Relaxed point defects in CdInAsS (Pmn21)

Each is one defect in a periodic cell, named by the atoms that it adds and removes. Nearby atoms may have rearranged, and its site needn't be the most stable one. Unless it was free, the lattice is the bulk crystal's, which may come from another functional.

One S vacancy (As12Cd12In12S11, charge +2), relaxed in r2SCAN:
47
Lattice="0 8.4563 -5.9959 0 8.4563 5.9959 12.7538 0 0" pbc="T T T"
S 2.144 9.495 -4.391
S 6.375 9.488 -4.404
S 10.6 9.497 -4.39
In 6.37 11.683 -3.127
In 2.188 11.654 -3
In 10.557 11.654 -2.997
Cd 2.128 7.404 -2.879
Cd 6.382 7.415 -2.874
Cd 10.634 7.404 -2.881
As 12.752 3.118 -1.612
As 12.751 11.471 -1.587
As 4.299 3.086 -1.539
As 8.454 3.086 -1.544
As 4.305 11.56 -1.542
As 8.437 11.56 -1.545
S 0.004 7.415 -1.437
S 4.244 7.419 -1.423
S 8.519 7.417 -1.423
In 4.284 5.25 -0.095
In 8.488 5.247 -0.095
In 0.005 5.278 -0.111
In 4.294 13.691 -0.069
In 8.471 13.69 -0.071
Cd 4.265 1.085 0.122
Cd 8.479 1.086 0.117
Cd -0.001 9.448 0.105
Cd 4.283 9.514 0.066
Cd 8.46 9.513 0.063
In 0.007 13.288 0.206
Cd 12.748 1.512 0.383
As 2.126 5.277 1.407
As 10.641 5.279 1.414
As 6.385 5.402 1.441
S 10.607 9.538 1.546
As 2.173 13.831 1.459
As 6.382 13.842 1.471
As 10.59 13.835 1.454
S 2.138 9.534 1.552
S 6.373 9.474 1.581
Cd 2.642 7.387 2.746
Cd 10.119 7.393 2.745
In 6.374 11.655 2.886
In 2.198 11.666 2.969
In 10.555 11.669 2.963
Cd 6.379 7.408 3.125
S 4.279 7.434 4.625
S 8.48 7.433 4.623

One S vacancy (As12Cd12In12S11, charge -2), loosely relaxed in r2SCAN:
47
Lattice="0 8.4563 -5.9959 0 8.4563 5.9959 12.7538 0 0" pbc="T T T"
S 1.935 9.374 -4.594
S 6.347 9.511 -4.424
S 10.553 9.565 -4.388
In 2.025 11.5 -3.173
Cd 2.111 7.353 -2.971
Cd 10.647 7.376 -3.008
In 6.341 11.647 -2.999
In 10.67 11.719 -3.041
Cd 6.384 7.393 -2.913
As 4.256 3.06 -1.56
As 8.629 3.227 -1.567
As 4.159 11.496 -1.551
As 12.715 3.096 -1.488
As 0.018 11.562 -1.496
As 8.504 11.625 -1.534
S 4.24 7.422 -1.423
S 8.536 7.424 -1.431
S 12.748 7.435 -1.434
In 0.379 14.1 -0.594
Cd 12.281 0.644 -0.406
In 4.246 5.229 -0.086
In 12.717 5.283 -0.027
In 4.257 13.655 -0.012
In 8.599 13.796 -0.037
Cd 4.17 1.015 0.107
Cd 8.487 1.136 0.058
In 8.605 5.321 0.054
Cd 0.011 9.5 0.139
Cd 8.529 9.548 0.069
Cd 4.157 9.489 0.179
As 10.908 13.917 1.199
As 2.136 5.298 1.442
As 6.373 5.331 1.449
As 2.103 13.713 1.456
As 6.432 13.79 1.453
S 6.379 9.511 1.577
S 10.612 9.532 1.594
As 10.693 5.58 1.656
S 2.067 9.28 1.76
In 10.75 11.799 2.795
In 2.07 11.568 2.963
In 6.434 11.666 2.991
Cd 6.355 7.39 3.077
Cd 1.927 7.062 3.429
Cd 10.917 7.711 3.556
S 4.277 7.357 4.609
S 8.431 7.481 4.576

One As vacancy (As11Cd12In12S12, charge +3), relaxed in r2SCAN:
47
Lattice="0 8.4563 -5.9959 0 8.4563 5.9959 12.7538 0 0" pbc="T T T"
S 2.107 9.476 -4.428
S 6.375 9.49 -4.409
S 10.641 9.478 -4.422
In 2.57 11.684 -3.403
In 10.173 11.689 -3.401
In 6.37 11.636 -3.057
Cd 2.198 7.399 -2.871
Cd 6.378 7.387 -2.946
Cd 10.555 7.398 -2.868
As 12.748 3.101 -1.612
As 4.256 3.094 -1.534
As 8.487 3.093 -1.535
S 0.001 7.424 -1.473
As 4.249 11.532 -1.489
As 8.491 11.534 -1.489
S 4.29 7.414 -1.43
S 8.465 7.413 -1.426
In 0.003 5.211 -0.141
In 4.292 5.265 -0.093
In 8.462 5.263 -0.093
In 4.313 13.758 -0.122
In 8.443 13.76 -0.121
Cd 4.288 1.041 0.08
Cd 8.463 1.041 0.083
Cd 12.747 1.143 0.071
Cd 4.282 9.436 0.105
Cd 8.468 9.439 0.103
In 0 14.212 0.349
Cd -0.001 8.962 0.486
As 2.099 5.443 1.405
As 10.656 5.441 1.403
As 6.377 13.79 1.447
As 6.376 5.339 1.468
As 2.236 13.8 1.467
As 10.519 13.801 1.469
S 2.16 9.488 1.589
S 6.375 9.507 1.567
S 10.59 9.488 1.587
In 6.372 11.647 2.938
Cd 6.382 7.412 3.039
In 2.15 11.65 2.957
In 10.593 11.648 2.955
Cd 2.189 7.407 3.154
Cd 10.571 7.406 3.151
S 4.292 7.44 4.558
S 8.47 7.443 4.559
S 0.002 7.472 4.556

One As vacancy (As11Cd12In12S12, charge -3), loosely relaxed in r2SCAN:
47
Lattice="0 8.4563 -5.9959 0 8.4563 5.9959 12.7538 0 0" pbc="T T T"
S 6.37 9.487 -4.436
S 10.634 9.543 -4.331
S 2.115 9.556 -4.324
In 6.366 11.675 -3.076
Cd 2.093 7.335 -2.991
Cd 10.676 7.323 -3
Cd 6.391 7.411 -2.821
In 1.763 11.543 -2.411
In 10.982 11.502 -2.388
As 4.19 3.11 -1.569
As 8.559 3.111 -1.567
As 12.751 3.136 -1.526
As 4.286 11.592 -1.538
As 8.449 11.592 -1.541
S 0.005 7.339 -1.424
S 4.205 7.406 -1.395
S 8.568 7.398 -1.383
In 0.011 13.545 -0.737
Cd 12.73 9.841 -0.616
In 4.141 5.233 0.01
In 8.633 5.223 0.023
In 4.222 13.711 -0.008
In 8.543 13.708 -0.015
Cd 4.162 1.062 0.109
Cd 8.575 1.067 0.114
In 0.001 5.253 0.055
Cd 4.25 9.565 0.099
Cd 8.483 9.566 0.1
Cd 0 1.118 0.185
As 1.956 13.797 1.298
As 10.804 13.783 1.289
As 6.383 5.353 1.398
S 10.723 9.54 1.42
S 2.004 9.559 1.405
As 6.386 13.856 1.489
As 2.091 5.17 1.648
S 6.364 9.479 1.641
As 10.68 5.149 1.673
In 2.065 11.682 2.845
In 10.683 11.672 2.845
Cd 2.056 7.456 2.94
Cd 10.686 7.444 2.955
In 6.374 11.682 2.981
Cd 6.373 7.343 3.135
S -0.001 7.627 4.511
S 4.21 7.427 4.557
S 8.534 7.428 4.563

One As vacancy (As11Cd12In12S12, charge +1), relaxed in r2SCAN:
47
Lattice="0 8.4563 -5.9959 0 8.4563 5.9959 12.7538 0 0" pbc="T T T"
S 2.112 9.489 -4.409
S 6.396 9.521 -4.406
S 10.724 9.729 -4.212
In 2.514 11.689 -3.294
Cd 2.072 7.257 -3.068
In 6.463 11.69 -3.073
Cd 10.615 7.456 -2.983
Cd 6.376 7.413 -2.897
In 10.849 11.932 -2.757
As 12.739 3.043 -1.567
As 4.204 3.113 -1.569
As 8.512 3.101 -1.541
S 0.002 7.372 -1.469
S 4.171 7.382 -1.511
As 4.33 11.553 -1.491
As 8.553 11.627 -1.504
S 8.517 7.411 -1.443
In 12.507 13.396 -0.538
In 12.707 5.179 -0.092
In 4.263 5.271 -0.09
In 8.505 5.253 -0.056
Cd 8.451 9.514 0.036
In 4.184 13.73 -0.01
In 8.457 13.755 0.015
Cd 12.695 1.034 0.132
Cd 4.283 1.068 0.078
Cd 4.253 9.418 0.05
Cd 8.603 1.137 0.208
Cd 12.735 8.946 0.461
As 1.872 13.703 1.2
As 2.088 5.431 1.436
As 10.677 13.848 1.376
As 6.373 5.401 1.456
As 10.638 5.431 1.477
As 6.313 13.817 1.487
S 2.147 9.476 1.584
S 6.357 9.488 1.564
S 10.58 9.558 1.558
In 2.084 11.713 2.884
In 10.62 11.751 2.921
In 6.366 11.648 2.951
Cd 6.424 7.431 3.133
Cd 10.581 7.483 3.128
Cd 2.13 7.416 3.195
S 4.274 7.42 4.597
S 12.719 7.41 4.577
S 8.509 7.49 4.661

One As vacancy (As11Cd12In12S12, charge -1), loosely relaxed in r2SCAN:
47
Lattice="0 8.4563 -5.9959 0 8.4563 5.9959 12.7538 0 0" pbc="T T T"
S 2.15 9.365 -4.429
S 6.409 9.472 -4.415
S 10.739 9.803 -4.163
Cd 2.035 7.16 -3.09
In 6.399 11.657 -3.083
Cd 10.657 7.53 -2.908
Cd 6.28 7.388 -2.831
In 10.834 12.108 -2.666
In 1.828 11.163 -2.564
As 4.201 3.088 -1.564
As 8.545 3.105 -1.565
As 4.293 11.473 -1.561
As 12.749 3.108 -1.536
As 8.501 11.671 -1.513
S 4.097 7.28 -1.395
S 0.039 7.368 -1.431
S 8.484 7.465 -1.432
In 12.394 13.559 -0.507
Cd 0.395 9.736 -0.384
In 8.499 5.278 -0.089
In 4.168 13.626 -0.086
In 0.042 5.241 0.014
In 8.439 13.811 0.001
Cd 4.256 1.021 0.068
In 4.113 5.146 0.087
Cd 4.34 9.444 0.083
Cd 8.593 9.589 0.078
Cd 8.643 1.148 0.217
Cd 12.738 1.092 0.169
As 1.859 13.606 1.169
S 10.894 9.691 1.314
As 6.362 5.37 1.44
As 10.613 5.484 1.441
As 10.612 13.925 1.447
S 2.178 9.403 1.541
As 6.274 13.832 1.475
S 6.462 9.475 1.596
As 2.017 5.01 1.734
Cd 10.698 7.64 2.936
In 2.079 11.592 2.861
In 10.673 11.731 2.873
In 6.371 11.655 2.955
Cd 2.085 7.284 3.052
Cd 6.437 7.39 3.148
S 12.713 7.514 4.549
S 4.253 7.367 4.559
S 8.595 7.531 4.594

One As vacancy (As11Cd12In12S12, charge +2, atomic moments summing to 0.5 μB), relaxed in r2SCAN:
47
Lattice="0 8.4563 -5.9959 0 8.4563 5.9959 12.7538 0 0" pbc="T T T"
S 2.1 9.524 -4.391
S 6.378 9.5 -4.395
S 10.646 9.532 -4.381
In 2.488 11.729 -3.292
In 10.291 11.736 -3.265
In 6.379 11.663 -3.063
Cd 2.14 7.374 -2.942
Cd 6.38 7.395 -2.907
Cd 10.602 7.385 -2.924
As 12.743 3.084 -1.593
As 4.237 3.092 -1.541
As 8.501 3.098 -1.539
S -0.001 7.423 -1.452
S 4.24 7.397 -1.451
As 4.276 11.559 -1.469
As 8.479 11.569 -1.467
S 8.506 7.403 -1.434
In 12.749 13.654 -0.213
In 12.751 5.207 -0.125
In 4.278 5.253 -0.085
In 8.473 5.255 -0.074
In 4.266 13.754 -0.029
In 8.496 13.763 -0.027
Cd 4.273 1.054 0.103
Cd 8.485 1.062 0.105
Cd 12.747 1.091 0.09
Cd 4.275 9.433 0.083
Cd 8.466 9.451 0.087
Cd 12.749 9.011 0.475
As 2.098 5.461 1.422
As 10.655 5.458 1.428
As 2.086 13.801 1.383
As 10.668 13.816 1.395
As 6.372 5.368 1.469
As 6.378 13.808 1.472
S 2.161 9.512 1.588
S 6.368 9.498 1.577
S 10.583 9.519 1.585
In 2.132 11.704 2.931
In 6.37 11.655 2.948
In 10.602 11.71 2.928
Cd 6.383 7.418 3.092
Cd 2.162 7.437 3.17
Cd 10.606 7.445 3.165
S 4.277 7.432 4.592
S 8.489 7.438 4.592
S 0.006 7.465 4.568

One As vacancy (As11Cd12In12S12, charge -2, atomic moments summing to 0.6 μB), relaxed in r2SCAN:
47
Lattice="0 8.4563 -5.9959 0 8.4563 5.9959 12.7538 0 0" pbc="T T T"
S 2.114 9.459 -4.37
S 6.378 9.477 -4.415
S 10.651 9.644 -4.29
In 6.383 11.66 -3.056
Cd 2.074 7.255 -3.015
Cd 10.644 7.428 -2.96
Cd 6.31 7.391 -2.825
In 10.943 11.821 -2.622
In 1.747 11.329 -2.481
As 4.206 3.091 -1.553
As 8.551 3.111 -1.575
As 4.262 11.528 -1.552
As 12.748 3.126 -1.528
As 8.505 11.638 -1.54
S 4.145 7.328 -1.358
S 0.007 7.369 -1.428
S 8.505 7.442 -1.416
In 12.625 13.538 -0.622
Cd 0.285 9.77 -0.455
In 8.536 5.261 -0.054
In 12.751 5.256 0.026
In 4.201 13.658 -0.036
In 8.517 13.764 -0.015
Cd 4.204 1.035 0.104
Cd 8.581 1.097 0.145
In 4.109 5.162 0.083
Cd 4.31 9.506 0.097
Cd 8.554 9.592 0.079
Cd 12.732 1.097 0.168
S 10.838 9.642 1.339
As 1.935 13.714 1.268
As 6.36 5.352 1.43
As 10.738 13.863 1.355
As 10.611 5.344 1.53
S 2.119 9.472 1.506
As 6.348 13.844 1.472
S 6.429 9.482 1.615
As 2.011 5.076 1.715
Cd 10.694 7.566 2.92
In 2.082 11.643 2.875
In 10.684 11.717 2.852
Cd 2.072 7.357 3.026
In 6.374 11.673 2.963
Cd 6.398 7.368 3.136
S 12.722 7.578 4.521
S 4.233 7.391 4.57
S 8.562 7.478 4.558

One As vacancy (As11Cd12In12S12, charge -4, atomic moments summing to 0.5 μB), relaxed in r2SCAN:
47
Lattice="0 8.4563 -5.9959 0 8.4563 5.9959 12.7538 0 0" pbc="T T T"
S 2.129 9.496 -4.393
S 6.372 9.514 -4.434
S 10.618 9.483 -4.407
Cd 10.669 7.35 -2.96
In 6.368 11.677 -2.972
Cd 2.105 7.362 -2.95
Cd 6.39 7.412 -2.887
In 1.559 11.534 -2.561
In 11.188 11.48 -2.537
As 4.142 11.587 -1.622
As 8.593 11.594 -1.622
As 4.218 3.124 -1.544
As 8.531 3.134 -1.544
As 12.751 3.139 -1.508
S 0.007 7.43 -1.407
S 4.249 7.447 -1.406
S 8.525 7.438 -1.401
In 0.018 13.389 -0.584
Cd 12.726 9.944 -0.439
In 0 5.309 0.019
In 4.167 5.277 -0.001
In 8.609 5.274 0.013
In 4.194 13.666 -0.035
In 8.566 13.668 -0.034
Cd 4.191 1.049 0.097
Cd 0 1.06 0.132
Cd 8.546 1.058 0.094
Cd 4.239 9.62 0.084
Cd 8.494 9.621 0.081
As 6.382 5.329 1.417
As 1.991 13.809 1.371
As 6.381 13.83 1.443
As 10.773 13.797 1.358
S 2.073 9.54 1.505
S 10.654 9.524 1.518
As 2.101 5.202 1.584
As 10.67 5.182 1.61
S 6.366 9.502 1.617
In 2.085 11.683 2.892
In 10.665 11.677 2.888
Cd 2.054 7.417 2.98
Cd 10.685 7.406 2.994
In 6.374 11.69 2.974
Cd 6.37 7.344 3.098
S 12.752 7.514 4.541
S 4.23 7.406 4.558
S 8.51 7.406 4.562

One Cd vacancy (As12Cd11In12S12, charge -1, atomic moments summing to 0.5 μB), loosely relaxed in r2SCAN:
47
Lattice="0 8.4563 -5.9959 0 8.4563 5.9959 12.7538 0 0" pbc="T T T"
S 2.061 9.503 -4.48
S 10.69 9.52 -4.485
S 6.378 9.507 -4.421
In 2.107 11.567 -3.104
In 10.632 11.576 -3.098
Cd 2.11 7.481 -2.971
Cd 10.648 7.491 -2.984
In 6.377 11.661 -3.05
Cd 6.382 7.421 -2.902
As 0.01 3.163 -1.635
As 12.749 11.583 -1.554
As 4.28 3.073 -1.525
As 8.486 3.084 -1.535
As 4.234 11.576 -1.549
As 8.509 11.581 -1.541
S 0.001 7.396 -1.43
S 4.248 7.421 -1.439
S 8.519 7.428 -1.44
In 4.241 5.264 -0.075
In 8.525 5.268 -0.079
In 0.005 13.79 -0.127
In 0.003 5.263 -0.006
In 4.233 13.715 -0.05
In 8.523 13.726 -0.046
Cd 8.569 1.047 0.148
Cd 4.26 9.519 0.071
Cd 8.499 9.524 0.08
Cd 12.752 9.518 0.053
Cd 4.183 1.034 0.158
As 6.383 5.358 1.434
As 2.145 5.335 1.475
As 10.616 5.341 1.478
As 2.094 13.793 1.479
As 6.376 13.826 1.451
As 10.661 13.806 1.468
S 2.137 9.441 1.556
S 6.376 9.489 1.586
S 10.619 9.451 1.562
In 2.214 11.591 2.901
In 10.572 11.613 2.908
In 6.381 11.667 2.925
Cd 2.026 7.364 3.146
Cd 6.375 7.382 3.113
Cd 10.725 7.374 3.147
S 4.236 7.415 4.579
S 8.515 7.424 4.577
S 0.001 7.515 4.651

One In vacancy (As12Cd12In11S12, charge -3), loosely relaxed in r2SCAN:
47
Lattice="0 8.4563 -5.9959 0 8.4563 5.9959 12.7538 0 0" pbc="T T T"
S 2.11 9.494 -4.417
S 6.374 9.478 -4.414
S 10.637 9.501 -4.42
In 6.373 11.671 -3.051
In 2.077 11.763 -3.14
In 10.67 11.772 -3.146
Cd 2.014 7.41 -2.864
Cd 6.377 7.37 -2.866
Cd 10.734 7.419 -2.87
As 4.211 11.563 -1.572
As 8.536 11.569 -1.574
As 4.217 3.134 -1.539
As 8.527 3.142 -1.544
As 12.748 11.568 -1.525
S 4.238 7.405 -1.408
S 8.516 7.412 -1.408
S 12.749 7.381 -1.376
As 12.752 3.459 -1.303
In 0.001 13.738 -0.052
In 4.218 13.704 -0.05
Cd 12.752 1.184 -0.049
Cd 12.749 9.45 0.034
In 8.538 13.707 -0.047
Cd 4.214 1.073 0.081
Cd 8.533 1.083 0.076
In 4.082 5.255 0.067
In 8.678 5.259 0.061
Cd 4.202 9.516 0.091
Cd 8.543 9.524 0.091
As 1.728 5.292 1.209
As 11.029 5.306 1.209
As 6.381 5.338 1.402
As 6.376 13.797 1.445
As 2.122 13.783 1.496
As 10.634 13.789 1.495
S 2.109 9.465 1.606
S 6.373 9.496 1.574
S 10.637 9.469 1.605
Cd 2.103 7.186 2.969
Cd 10.65 7.196 2.973
In 1.974 11.605 3.036
In 10.777 11.609 3.038
In 6.37 11.655 2.989
Cd 6.38 7.352 3.078
S 0.002 7.431 4.571
S 4.234 7.404 4.557
S 8.524 7.408 4.559

One In vacancy (As12Cd12In11S12, charge -2, atomic moments summing to 0.5 μB), loosely relaxed in r2SCAN:
47
Lattice="0 8.4563 -5.9959 0 8.4563 5.9959 12.7538 0 0" pbc="T T T"
S 2.133 9.441 -4.418
S 6.369 9.469 -4.425
S 10.632 9.497 -4.411
In 10.638 11.779 -3.158
In 2.049 11.672 -3.145
In 6.367 11.652 -3.053
Cd 6.396 7.383 -2.861
Cd 2.015 7.393 -2.825
Cd 10.748 7.439 -2.831
As 4.272 3.091 -1.554
As 4.194 11.567 -1.588
As 8.528 11.563 -1.566
As 8.51 3.149 -1.513
As 12.722 11.571 -1.545
S 4.25 7.401 -1.405
S 8.525 7.434 -1.39
As 0.069 3.387 -1.254
S 0.007 7.376 -1.331
In 0.007 13.728 -0.058
In 4.214 13.704 -0.062
In 8.534 13.708 -0.054
Cd 0.006 1.11 0.024
In 4.151 5.224 -0.01
Cd 12.728 9.471 0.038
Cd 4.226 1.024 0.06
Cd 8.533 1.061 0.079
In 8.639 5.283 0.06
Cd 4.215 9.52 0.086
Cd 8.582 9.54 0.125
As 1.808 5.218 1.179
As 10.989 5.31 1.197
As 6.367 5.339 1.43
As 6.374 13.819 1.434
As 2.121 13.8 1.493
As 10.644 13.84 1.492
S 2.1 9.502 1.596
S 6.382 9.495 1.563
S 10.671 9.55 1.673
Cd 10.612 7.218 2.947
Cd 2.007 7.253 2.918
In 6.399 11.661 2.942
In 2.047 11.645 3.035
Cd 6.357 7.368 3.082
In 10.737 11.727 3.085
S 4.161 7.373 4.496
S 8.506 7.405 4.551
S 12.73 7.426 4.551

One interstitial S atom (As12Cd12In12S13, charge -2), relaxed in r2SCAN:
49
Lattice="0 8.4563 -5.9959 0 8.4563 5.9959 12.7538 0 0" pbc="T T T"
S 2.124 9.504 -4.392
S 6.387 9.497 -4.409
S 10.616 9.494 -4.411
In 2.127 11.823 -3.267
Cd 2.13 7.324 -2.978
In 6.435 11.666 -3.046
In 10.568 11.663 -3.046
Cd 6.414 7.384 -2.938
Cd 10.602 7.377 -2.943
As 0.062 11.677 -1.716
As 4.191 11.68 -1.711
As 8.493 3.054 -1.556
As 0.015 3.112 -1.472
As 4.217 3.119 -1.458
S 0.024 7.429 -1.51
S 4.238 7.431 -1.509
As 8.501 11.417 -1.454
S 8.509 7.395 -1.434
Cd 0.33 9.629 -0.169
Cd 3.937 9.629 -0.164
In 8.511 5.21 -0.096
In 4.327 5.324 -0.059
In 12.694 5.316 -0.066
In 4.309 13.719 -0.079
In 12.698 13.714 -0.081
Cd 8.501 0.918 0.018
Cd 0.003 1.05 0.126
Cd 4.248 1.048 0.129
Cd 8.514 9.393 0.236
In 8.503 13.44 0.23
As 2.131 5.539 1.336
S 5.855 9.585 1.346
S 11.16 9.576 1.332
As 2.126 13.768 1.377
As 6.425 5.391 1.485
As 10.596 5.386 1.483
S 2.131 9.524 1.641
As 6.306 13.675 1.595
As 10.702 13.664 1.594
S 8.514 8.952 2.661
In 6.292 11.435 2.944
In 10.688 11.417 2.935
In 2.12 11.679 2.974
Cd 6.501 7.515 3.065
Cd 10.523 7.51 3.059
Cd 2.131 7.431 3.156
S 4.307 7.438 4.575
S 12.711 7.435 4.577
S 8.508 7.058 4.994

One interstitial S atom (As12Cd12In12S13, charge -1, atomic moments summing to 0.7 μB), relaxed in r2SCAN:
49
Lattice="0 8.4563 -5.9959 0 8.4563 5.9959 12.7538 0 0" pbc="T T T"
S 2.115 9.489 -4.415
S 6.359 9.509 -4.411
S 10.622 9.456 -4.424
In 2.105 11.731 -3.181
In 10.602 11.63 -3.103
In 6.361 11.712 -3.11
Cd 10.594 7.337 -2.959
Cd 2.088 7.35 -2.971
Cd 6.339 7.364 -2.989
As 4.2 11.622 -1.657
As 8.469 11.529 -1.587
As 0.006 11.598 -1.644
As 4.22 3.122 -1.458
As 8.471 3.067 -1.543
S 8.45 7.336 -1.525
S 4.21 7.423 -1.502
S 12.732 7.408 -1.485
As 0.043 3.181 -1.418
In 8.469 5.225 -0.079
In 4.255 5.323 -0.054
Cd 0.139 9.547 -0.088
Cd 8.111 9.451 -0.104
Cd 3.997 9.566 -0.093
In 4.259 13.733 -0.125
In 0.003 5.336 0.007
In 0.001 13.652 -0.027
Cd -0.001 1.047 0.082
Cd 4.238 1.023 0.1
Cd 8.483 1.019 0.09
In 8.476 13.535 0.094
As 2.149 13.751 1.43
As 6.377 5.438 1.456
As 10.591 5.35 1.455
As 2.141 5.493 1.46
S 5.934 9.56 1.483
As 6.303 13.71 1.49
As 10.65 13.67 1.511
S 2.13 9.511 1.607
S 11.512 9.471 1.973
S 8.874 9.028 2.172
Cd 6.666 7.557 3.007
In 2.116 11.644 2.986
In 6.297 11.562 2.961
In 10.681 11.56 3.041
Cd 10.569 7.294 3.204
Cd 2.158 7.464 3.188
S 4.359 7.439 4.546
S 0.024 7.357 4.662
S 8.505 7.234 4.852

One interstitial As atom (As13Cd12In12S12, charge +1), loosely relaxed in r2SCAN:
49
Lattice="0 8.4563 -5.9959 0 8.4563 5.9959 12.7538 0 0" pbc="T T T"
S 2.102 9.226 -4.992
S 6.331 9.495 -4.398
S 10.609 9.514 -4.385
In 6.244 11.649 -3.048
In 10.648 11.667 -3.029
Cd 6.409 7.405 -2.882
Cd 10.504 7.422 -2.875
Cd 2.074 7.729 -2.825
As 2.037 10.618 -1.756
As 4.231 3.143 -1.58
As 12.683 3.157 -1.575
As 8.439 11.569 -1.562
As 8.455 3.113 -1.508
S 4.282 7.542 -1.436
S 12.632 7.553 -1.424
S 8.457 7.425 -1.336
As 4.253 11.595 -1.222
As 12.613 11.623 -1.187
In 4.284 5.35 -0.2
In 12.647 5.36 -0.186
Cd 4.424 1.003 -0.114
Cd 12.525 1.029 -0.096
In 8.463 13.704 -0.059
In 8.467 5.234 -0.017
Cd 8.473 1.097 0.143
Cd 8.453 9.551 0.106
In 4.166 13.842 0.115
In 0.004 13.875 0.136
Cd 4.324 9.438 0.314
Cd 12.572 9.457 0.33
As 2.092 5.543 1.238
As 6.308 5.333 1.445
As 10.617 5.343 1.454
As 6.372 13.834 1.48
As 10.545 13.853 1.491
S 2.076 9.47 1.655
S 6.435 9.468 1.701
S 10.462 9.476 1.716
As 2.091 13.961 1.662
In 2.085 3.099 1.915
In 2.079 11.669 2.947
In 6.369 11.683 2.947
In 10.543 11.698 2.953
Cd 6.435 7.322 3.105
Cd 10.498 7.331 3.118
Cd 2.086 7.376 3.167
S 4.27 7.333 4.499
S 12.664 7.356 4.51
S 8.462 7.433 4.655

One interstitial As atom (As13Cd12In12S12, charge -1), relaxed in r2SCAN:
49
Lattice="0 8.4563 -5.9959 0 8.4563 5.9959 12.7538 0 0" pbc="T T T"
S 2.115 9.554 -4.564
S 6.349 9.444 -4.464
S 10.554 9.515 -4.506
Cd 2.61 7.379 -3.275
In 2.069 11.613 -3.052
In 6.302 11.578 -3.072
Cd 6.661 7.335 -2.985
Cd 10.7 7.411 -3.05
In 10.523 11.516 -2.925
As 4.19 11.448 -1.553
As 4.22 3.189 -1.518
As 8.35 3.181 -1.505
As 12.646 3.196 -1.486
S 4.655 7.38 -1.472
As 8.37 11.414 -1.49
As 12.703 11.509 -1.498
S 8.606 7.376 -1.355
S 1.641 7.795 -1.098
As 12.169 7.578 -0.944
In 4.166 5.35 -0.057
In 4.208 13.629 -0.136
In 8.439 13.634 -0.126
In 12.676 13.715 -0.124
Cd 4.248 1.085 0.006
Cd 8.441 1.076 0.024
Cd 12.701 1.087 0.036
Cd 3.925 9.373 0.032
In 8.393 5.268 0.055
In 12.54 5.261 0.111
Cd 8.316 9.413 0.196
Cd 12.541 9.75 0.455
As 2.084 13.74 1.355
As 6.332 13.776 1.381
As 10.55 13.792 1.391
As 2.03 5.318 1.475
As 6.252 5.329 1.531
S 6.151 9.466 1.596
As 10.448 5.225 1.659
S 2.006 9.588 1.786
S 10.347 9.582 1.806
In 6.281 11.652 2.891
Cd 2.037 7.369 3.083
Cd 6.278 7.395 3.116
Cd 10.519 7.381 3.114
In 2.055 11.757 3.064
In 10.495 11.775 3.052
S 4.159 7.39 4.588
S 8.393 7.392 4.595
S 12.666 7.433 4.568

One interstitial As atom (As13Cd12In12S12, charge -3), loosely relaxed in r2SCAN:
49
Lattice="0 8.4563 -5.9959 0 8.4563 5.9959 12.7538 0 0" pbc="T T T"
S 6.08 9.489 -4.843
S 2.097 9.503 -4.48
S 10.606 9.562 -4.471
Cd 6.021 7.342 -3.215
In 2.086 11.635 -3.059
Cd 2.361 7.4 -2.947
Cd 10.148 7.572 -2.937
In 6.561 11.161 -2.928
In 10.628 11.371 -2.61
S 7.776 8.7 -2.26
As 4.224 3.252 -1.639
As 4.268 11.397 -1.601
As 8.525 3.187 -1.48
As 0.01 3.335 -1.429
S 0.439 7.582 -1.425
S 4.321 7.34 -1.28
As 0.137 11.479 -1.316
As 8.491 11.547 -1.161
As 10.165 7.187 -0.439
Cd 3.993 1.121 -0.222
In 4.291 13.557 -0.148
In 12.741 13.778 -0.058
In 12.445 5.574 -0.017
In 8.632 13.831 -0.034
Cd 8.424 1.107 0.096
Cd 12.704 1.174 0.059
In 4.289 5.199 0.118
In 8.623 5.251 0.188
Cd 8.507 9.195 0.19
Cd 4.251 9.474 0.173
Cd 0.09 9.409 0.291
As 2.007 5.312 1.425
As 6.396 13.706 1.365
As 2.184 13.856 1.367
As 10.686 13.937 1.546
As 6.434 5.058 1.629
S 6.368 9.396 1.694
S 2.214 9.511 1.776
S 10.771 9.602 1.818
As 10.683 4.953 1.891
In 2.053 11.791 2.949
Cd 10.648 7.304 3.019
In 6.442 11.624 2.966
In 10.668 11.768 3.04
Cd 6.4 7.214 3.101
Cd 2.127 7.282 3.104
S 4.248 7.312 4.549
S 0.016 7.484 4.598
S 8.527 7.478 4.571

One interstitial In atom (As12Cd12In13S12, charge +3), relaxed in r2SCAN:
49
Lattice="0 8.4563 -5.9959 0 8.4563 5.9959 12.7538 0 0" pbc="T T T"
S 2.138 9.482 -4.38
S 6.323 9.481 -4.385
S 10.609 9.525 -4.444
In 2.15 11.654 -3.066
In 6.321 11.652 -3.067
Cd 2.14 7.401 -2.867
Cd 6.338 7.402 -2.871
Cd 10.615 7.306 -2.846
In 10.613 11.674 -2.771
As 8.479 3.15 -1.57
As 12.737 3.147 -1.565
As 4.226 3.062 -1.457
As 0.072 11.549 -1.497
As 4.236 11.543 -1.523
As 8.397 11.547 -1.5
S 4.24 7.427 -1.407
S 8.49 7.493 -1.444
S 12.738 7.492 -1.445
In 4.235 5.283 -0.084
In 0.12 5.412 -0.064
In 8.353 5.414 -0.063
In 0.039 13.707 -0.053
Cd 8.274 0.929 0.041
In 10.604 3.083 0.007
In 4.238 13.687 -0.048
In 8.44 13.697 -0.048
Cd 0.172 0.925 0.06
Cd 4.229 0.977 0.133
Cd 0.003 9.521 0.139
Cd 4.228 9.498 0.095
Cd 8.45 9.523 0.14
As 10.616 5.336 1.441
As 10.617 13.88 1.371
As 2.164 5.36 1.483
As 6.308 5.356 1.479
As 2.117 13.828 1.492
As 6.357 13.826 1.493
S 10.606 9.448 1.569
S 2.115 9.47 1.601
S 6.342 9.472 1.6
In 10.613 11.687 2.743
In 2.257 11.632 2.858
In 6.199 11.631 2.863
Cd 2.17 7.396 3.106
Cd 6.301 7.393 3.101
Cd 10.61 7.486 3.194
S 0.012 7.377 4.532
S 8.455 7.368 4.536
S 4.238 7.39 4.614
